Computed properties of SrHgIn2Ge (I4mm)

This crystal was modelled from SrAuIn2Ge (I4mm; itself a constructed crystal) by replacing Au by Hg.

Structure relaxed by r2SCAN in our DFT code. Also run on that structure: RPA@r2SCAN (VASP). Relaxed separately: PBEsol (our DFT code) and the machine-learned potential PET-MAD-S 1.6.

Computing times, on virtual CPUs of a shared AMD EPYC server
Method | k-points | One run
r2SCAN (our DFT code) | 8×8×8 | 60 s on 1 CPU
r2SCAN (VASP) | 8×8×8 | not given
PBEsol (our DFT code) | 8×8×8 | 51 s on 1 CPU
MS2 (VASP) | 8×8×8 | not given
HSE06 (our DFT code) | 7×7×7 | 50 s on 6 CPUs
RPA@r2SCAN (VASP) | n/a | not given
PET-MAD-S 1.6 | n/a | under 1 s on 1 CPU
One run is the wall time to compute the 5-atom cell from scratch, at fixed geometry with those k-points, plus any analysis of its bands, orbitals and charges, which differs between methods. The RPA's time for a cell covers about twenty starts of its program, on the primitive cell and several k-meshes, which count as one run.

The RPA's numerical error is about 5 meV per atom in a crystal with a clear gap and 15 in one without, or at times three times that, so it doesn't resolve smaller differences. The density of states is a broadened average over interpolated bands, and can be 20% or more from the value at the Fermi level itself.

Tetragonal, I4mm (No. 107), with a = 4.764 Å, c = 11.711 Å
Ge 2a (0, 0, 0.3900)
Sr 2a (0, 0, 0.0001)
In 4b (0, 1/2, 0.2546)
Hg 2a (0, 0, 0.6135)

At 0 K, r2SCAN finds a vibration that is very soft or unstable, though r2SCAN in the program VASP finds no imaginary vibration at the zone centre.

Property | Method and value
Formation energy (eV/atom) | r2SCAN gives −0.362, PBEsol gives −0.343, RPA@r2SCAN gives −0.290, PET-MAD-S 1.6 gives −0.380
Volume per atom (Å³) | r2SCAN gives 26.58, PBEsol gives 25.96, PET-MAD-S 1.6 gives 26.23
Bulk modulus (GPa) | PET-MAD-S 1.6 gives 45
Density of states at E_F (states/eV per atom) | r2SCAN gives 0.29, PBEsol gives 0.32
Highest phonon at Γ (cm⁻¹) | r2SCAN gives 185, PBEsol gives 189, PET-MAD-S 1.6 gives 179

It has no band gap in r2SCAN. It has none in HSE06 either. With 11×11×11 k-points in place of 8×8×8, r2SCAN gives a density of states at E_F of 0.32 states/eV per atom. BEEF-vdW in the program VASP disagrees on the volume per atom, giving 28.96 Å³.